Relaxed crystal structures

YNiC2 (Amm2), relaxed in r2SCAN:
{"group": "Amm2", "cell": {"a": 3.613, "b": 4.484, "c": 5.981}, "sites": [["Y", "2a", 0, 0, 0], ["Ni", "2b", 0.5, 0, 0.3901], ["C", "4e", 0.5, 0.1524, 0.7001]]}

HfZrC2 (P4/mmm), relaxed in r2SCAN:
{"group": "P4/mmm", "cell": {"a": 3.306, "c": 4.676}, "sites": [["Hf", "1a", 0, 0, 0], ["Zr", "1d", 0.5, 0.5, 0.5], ["C", "1b", 0, 0, 0.5], ["C", "1c", 0.5, 0.5, 0]]}

TiCrC2 (P63/mmc), relaxed in r2SCAN:
{"group": "P6_3/mmc", "cell": {"a": 2.943, "c": 9.716}, "sites": [["Ti", "2a", 0, 0, 0], ["Cr", "2c", "1/3", "2/3", 0.25], ["C", "4f", "1/3", "2/3", 0.6324]]}

TiCrC2 (R-3m), relaxed in r2SCAN:
{"group": "R-3m", "cell": {"a": 3.011, "c": 14.426}, "sites": [["Ti", "3a", 0, 0, 0], ["Cr", "3b", 0, 0, 0.5], ["C", "6c", 0, 0, 0.2465]]}

HfNbC2 (R-3m), relaxed in r2SCAN:
{"group": "R-3m", "cell": {"a": 3.218, "c": 15.812}, "sites": [["Hf", "3a", 0, 0, 0], ["Nb", "3b", 0, 0, 0.5], ["C", "6c", 0, 0, 0.2476]]}

TaNbC2 (R-3m), relaxed in r2SCAN:
{"group": "R-3m", "cell": {"a": 3.162, "c": 15.501}, "sites": [["Ta", "3a", 0, 0, 0], ["Nb", "3b", 0, 0, 0.5], ["C", "6c", 0, 0, 0.2516]]}

HfTaC2 (R-3m), relaxed in r2SCAN:
{"group": "R-3m", "cell": {"a": 3.209, "c": 15.779}, "sites": [["Hf", "3a", 0, 0, 0], ["Ta", "3b", 0, 0, 0.5], ["C", "6c", 0, 0, 0.2467]]}
